Relaxed structures: R-3c Al2O3(0001) on Fm-3m Na2Se(111)

1 cell of Al2O3(0001) on 1 of Na2Se(111), with [2-1-10] along [10-1]; the film is strained by +0.3% and +0.3% in the plane and −0.1% along its normal. The learned potential PET-MAD placed the film on the substrate, for up to three pairs of terminations. DFT then relaxed up to 6 Å on each side of the interface, with the rest of the substrate held and the rest of the film rigid, and the same atoms of each slab alone.

The interface (16 Al, 10 Na, 24 O and 5 Se atoms), relaxed in r2SCAN+rVV10:
55
Lattice="4.7628 0 0 -2.3814 4.1247 0 0 0 48" pbc="T T F"
Na 2.386 1.377 6.717
Se 0.006 2.751 7.588
Na 0.01 0.006 8.61
Na -0.005 2.747 10.536
Se 0 0 11.511
Na 2.381 1.375 12.484
Na 0 0 14.428
Se 2.381 1.375 15.4
Na 0 2.75 16.372
Na 2.381 1.375 18.317
Se 0 2.75 19.289
Na -2.38 4.122 20.202
Na 0.009 2.735 22.238
Se -2.372 4.108 23.064
Na 2.392 1.356 24.253
Al -2.37 4.105 25.56
O 3.105 0.027 26.015
O 0.887 1.403 26.014
O 3.187 2.635 26.014
Al 0.012 2.73 26.901
Al 2.393 1.355 27.221
O -0.73 1.458 28.168
O 1.484 2.724 28.168
O -0.719 4.008 28.169
Al -2.37 4.104 29.017
Al 0.012 2.729 29.501
O 0.743 1.243 30.335
O 3.121 2.84 30.335
O 0.934 4.105 30.335
Al 2.393 1.355 31.172
Al -2.369 4.104 31.656
O 1.663 0.091 32.494
O 3.852 1.354 32.492
O 1.665 2.619 32.493
Al 0.012 2.729 33.329
Al 2.393 1.355 33.815
O 0.74 1.466 34.65
O -1.448 2.73 34.65
O 0.743 3.993 34.651
Al -2.369 4.104 35.487
Al 0.012 2.729 35.972
O -0.717 1.244 36.809
O 1.663 2.841 36.81
O -0.911 4.104 36.807
Al 2.393 1.354 37.651
Al -2.369 4.104 38.11
O 3.136 0.072 38.984
O 0.912 1.353 38.982
O 3.133 2.638 38.983
Al 0.011 2.729 39.983
Al 2.393 1.354 40.248
O -0.794 1.456 41.124
O 1.516 2.668 41.127
O -0.69 4.063 41.126
Al 2.391 4.104 41.312

The strained slab of R-3c Al2O3(0001) alone (16 Al and 24 O atoms), relaxed in r2SCAN+rVV10:
40
Lattice="4.7628 0 0 -2.3814 4.1247 0 0 0 28.8" pbc="T T F"
Al -2.367 4.101 6.698
O 3.094 0.016 6.843
O 0.89 1.414 6.843
O 3.202 2.624 6.844
Al 0.014 2.726 7.717
Al 2.395 1.351 7.983
O -0.724 1.443 8.988
O 1.495 2.728 8.987
O -0.729 4.007 8.987
Al -2.368 4.101 9.864
Al 0.014 2.726 10.317
O 0.745 1.24 11.164
O 3.124 2.837 11.163
O 0.936 4.102 11.164
Al 2.396 1.351 12
Al -2.367 4.101 12.485
O 1.665 0.088 13.323
O 3.854 1.351 13.321
O 1.667 2.616 13.322
Al 0.014 2.726 14.157
Al 2.395 1.351 14.643
O 0.742 1.462 15.478
O -1.445 2.727 15.479
O 0.745 3.99 15.479
Al -2.367 4.101 16.316
Al 0.014 2.726 16.8
O -0.715 1.241 17.637
O 1.665 2.838 17.638
O -0.908 4.1 17.636
Al 2.395 1.351 18.48
Al -2.367 4.101 18.939
O 3.138 0.069 19.812
O 0.914 1.35 19.811
O 3.135 2.635 19.812
Al 0.014 2.726 20.811
Al 2.395 1.351 21.077
O -0.792 1.452 21.953
O 1.518 2.665 21.956
O -0.688 4.059 21.954
Al 2.394 4.101 22.141
